Relaxed surfaces of Rb2TeS2 (Cmc21)

Miller indices refer to the conventional cell with roughly a = 7.5 Å, b = 10.8 Å, c = 7.8 Å. A slab's termination, or an adsorbate's site, needn't be the most stable one. Unless it was free, the lattice is the bulk crystal's, which may come from another functional.

A (110) slab (12 Rb, 12 S and 6 Te atoms), relaxed in r2SCAN+rVV10:
30
Lattice="6.557 0 0 0 7.7897 0 0 0 33.6225" pbc="T T F"
Rb 4.113 6.491 7.905
S 0.789 7.354 7.873
Te 1.996 1.222 9.111
Rb 0.971 4.863 10.047
S 4.12 3.965 10.082
S 2.385 0.049 11.181
Rb 5.628 1.144 11.168
Te 4.636 5.429 11.949
S 6.225 3.953 13.071
Rb 2.857 2.65 13.301
Rb 1.586 6.534 14.171
S 4.765 0.075 14.304
Te 6.344 1.533 15.434
Rb 5.337 5.036 16.15
S 1.978 3.966 16.322
S 0.323 0.071 17.3
Rb 3.521 1.141 17.472
Te 2.514 5.427 18.188
S 4.092 3.97 19.318
Rb 0.714 2.639 19.452
Rb 6 6.544 20.321
S 2.633 0.059 20.551
Te 4.222 1.534 21.673
S 6.472 3.944 22.442
Rb 3.23 5.039 22.455
S 4.737 0.07 23.54
Rb 1.33 0.968 23.575
Te 0.305 5.117 24.512
Rb 4.745 2.596 25.717
S 1.512 3.459 25.749

A (001) slab (8 Rb, 8 S and 4 Te atoms), relaxed in r2SCAN+rVV10 with the first 8 atoms held:
20
Lattice="6.557 0 0 -2.1281 6.202 0 0 0 30.3622" pbc="T T F"
S 2.453 0.501 13.162
S 4.751 3.719 13.162
Rb 5.64 0.655 14.235
Te -0.219 4.838 14.623
Rb 2.833 2.659 15.74
S -0.323 2.483 17.056
S 1.976 5.701 17.056
Rb -1.211 5.547 18.13
Rb 2.869 2.634 8.08
S -0.335 2.498 9.23
S 1.957 5.708 9.23
Rb -1.191 5.533 10.277
Te 4.697 1.328 10.707
Rb 1.585 3.551 11.847
Te 4.644 1.366 18.502
Rb 1.574 3.558 19.718
S 2.406 0.54 20.967
S 4.699 3.75 20.967
Rb 5.534 0.73 21.985
Te -0.335 4.922 22.391

A (111) slab (12 Rb, 12 S and 6 Te atoms), relaxed in r2SCAN+rVV10 with the first 10 atoms held:
30
Lattice="6.557 0 0 2.1281 9.9571 0 0 0 29.6851" pbc="T T F"
Rb 3.724 6.718 12.802
S 4.104 3.356 12.885
Rb 0.917 4.292 13.433
S 6.88 7.638 13.76
Rb 2.833 0.358 14.537
S 6.234 1.498 15.219
Te 4.647 3.338 15.253
Te 1.91 8.084 15.546
S 2.453 5.779 16.094
Rb 5.64 6.523 16.883
S 6.126 7.155 8.098
Rb 3.835 0.425 8.164
Rb 2.961 7.943 8.553
S 0.417 1.441 8.701
Rb 5.198 4.181 9.6
S 1.815 5.396 10.397
Te 6.74 7.195 10.442
Te 1.859 1.988 10.576
S 4.517 9.663 11.231
Rb 5.633 0.424 12.044
Rb 1.563 2.902 17.679
S 4.174 9.519 17.697
Rb 5.423 0.387 18.37
S 4.735 3.776 18.688
Rb 2.778 6.474 19.368
S 6.199 7.497 20.018
Te 4.638 9.316 20.05
Te 6.299 4.304 20.455
S 0.483 2.048 20.95
Rb 3.715 2.345 21.683

A (221) slab (16 Rb, 16 S and 8 Te atoms), relaxed in r2SCAN+rVV10 with the first 12 atoms held:
40
Lattice="6.557 0 0 2.1281 16.7685 0 0 0 28.506" pbc="T T F"
Rb 0.917 4.855 12.137
Te 1.91 9.096 13.062
Rb 3.724 14.232 13.712
Te 4.647 4.468 14.155
Rb 2.833 1.408 14.332
S 2.453 7.049 14.254
S 6.88 15.39 14.363
S 6.234 2.697 14.655
Rb 5.64 7.989 14.794
S 4.104 11.038 14.764
Rb 7.474 12.092 15.018
Te 8.466 16.333 15.943
Rb 6.198 16.511 8.044
S 0.725 0.571 8.231
S 6.26 13.359 9.048
Rb 3.09 14.158 9.285
Te 1.929 1.69 9.97
Rb 3.867 6.977 11.056
Te 6.821 14.028 11.301
S 6.998 8.087 11.395
Rb 5.237 10.943 11.351
S 4.524 16.592 11.421
S 1.857 12.254 11.806
Rb 5.628 0.797 11.857
S 4.082 3.825 11.887
Rb 1.558 4.742 16.612
Te 4.648 11.562 17.055
Rb 2.776 8.657 17.225
S 2.405 14.293 17.156
S 4.733 5.838 17.319
S 6.193 9.788 17.528
Rb 5.565 15.144 17.487
S 2.114 1.535 17.559
Rb 5.411 2.498 17.981
Te 6.28 6.828 18.893
Te 2.414 1.734 19.938
S 7.028 4.78 19.968
Rb 2.395 15.689 20.162
S 5.702 16.484 20.492
Rb 3.699 5.17 20.572

A (021) slab (12 Rb, 12 S and 6 Te atoms), relaxed in r2SCAN+rVV10 with the first 10 atoms held:
30
Lattice="7.621 0 0 -3.8105 9.4421 0 0 0 28.4009" pbc="T T F"
Rb 0 6.277 12.352
Rb 3.811 1.321 12.695
S 1.977 3.976 13.812
S 5.644 3.976 13.812
Te 3.811 5.544 14.109
S -1.833 8.278 14.425
S 1.833 8.278 14.425
Rb 0 1.497 15.102
Te 0 9.121 15.779
Rb 0 5.569 16.049
Rb 3.811 9.214 8.131
Rb 0 4.507 8.402
S -1.874 6.941 9.489
S 1.874 6.941 9.489
Te 0 8.487 9.621
S 1.822 1.896 9.946
S 5.799 1.896 9.946
Rb 3.811 4.478 10.692
Te 0 2.679 11.34
Rb 3.811 8.57 11.724
Rb 3.811 3.258 16.696
Rb 3.811 7.77 17.118
S 1.871 0.936 18.191
S 5.75 0.936 18.191
Te 0 2.41 18.668
S -1.97 5.26 18.875
S 1.97 5.26 18.875
Rb 0 7.874 19.399
Rb 3.811 2.637 20.247
Te 3.811 6.07 20.181

A (010) slab (12 Rb, 12 S and 6 Te atoms), relaxed in r2SCAN+rVV10:
30
Lattice="7.621 0 0 0 7.7897 0 0 0 30.3878" pbc="T T F"
Rb 0 6.293 8.174
Rb 3.811 1.24 8.353
S 1.962 3.857 8.953
S 5.659 3.857 8.953
Te 3.811 5.346 9.449
Te 0 1.486 10.135
S 1.834 0.002 10.758
S 5.787 0.002 10.758
Rb 0 4.939 11.47
Rb 3.811 2.613 11.775
Rb 3.811 6.47 13.24
Rb 0 1.073 13.622
S 1.834 3.9 14.256
S 5.787 3.9 14.256
Te 0 5.359 14.903
Te 3.811 1.464 15.485
S 1.977 0.005 16.132
S 5.644 0.005 16.132
Rb 3.811 4.968 16.765
Rb 0 2.575 17.147
Rb 0 6.508 18.613
Rb 3.811 1.045 18.918
S 1.976 3.897 19.629
S 5.645 3.897 19.629
Te 3.811 5.38 20.253
Te 0 1.451 20.938
S 1.848 7.752 21.435
S 5.773 7.752 21.435
Rb 0 5.135 22.035
Rb 3.811 2.398 22.214

A (011) slab (16 Rb, 16 S and 8 Te atoms), relaxed in r2SCAN+rVV10 with the first 16 atoms held:
40
Lattice="7.621 0 0 0 13.2127 0 0 0 28.0777" pbc="T T F"
S 1.977 5.227 11.899
S 5.644 5.227 11.899
Rb 0 12.934 12.424
Rb 3.811 2.132 12.527
S 1.977 10.278 13.034
S 5.644 10.278 13.034
Rb 0 7.51 13.424
Te 3.811 5.57 13.456
Te 3.811 11.657 13.836
Rb 0 3.837 14.242
S 1.833 0.917 15.045
S 5.788 0.917 15.045
Rb 3.811 8.624 15.57
Rb 0 11.035 15.673
S 1.833 5.968 16.18
S 5.788 5.968 16.18
Rb 0 12.317 8.022
S 1.812 9.454 8.867
S 5.809 9.454 8.867
Rb 3.811 3.884 9.362
Rb 0 6.62 9.357
S 1.867 1.298 9.835
S 5.754 1.298 9.835
Rb 3.811 11.745 10.231
Te 0 9.875 10.407
Te 0 2.673 10.528
Rb 3.811 8.175 11.128
Te 0 1.277 16.581
Rb 3.811 3.168 16.602
Te 0 7.323 17.065
Rb 3.811 12.704 17.4
S 1.95 9.816 18.242
S 5.671 9.816 18.242
Rb 0 4.2 18.675
Rb 3.811 6.736 18.733
S 1.946 1.664 19.165
S 5.675 1.664 19.165
Te 3.811 10.063 19.733
Rb 0 12.206 19.764
Te 3.811 2.721 20.227
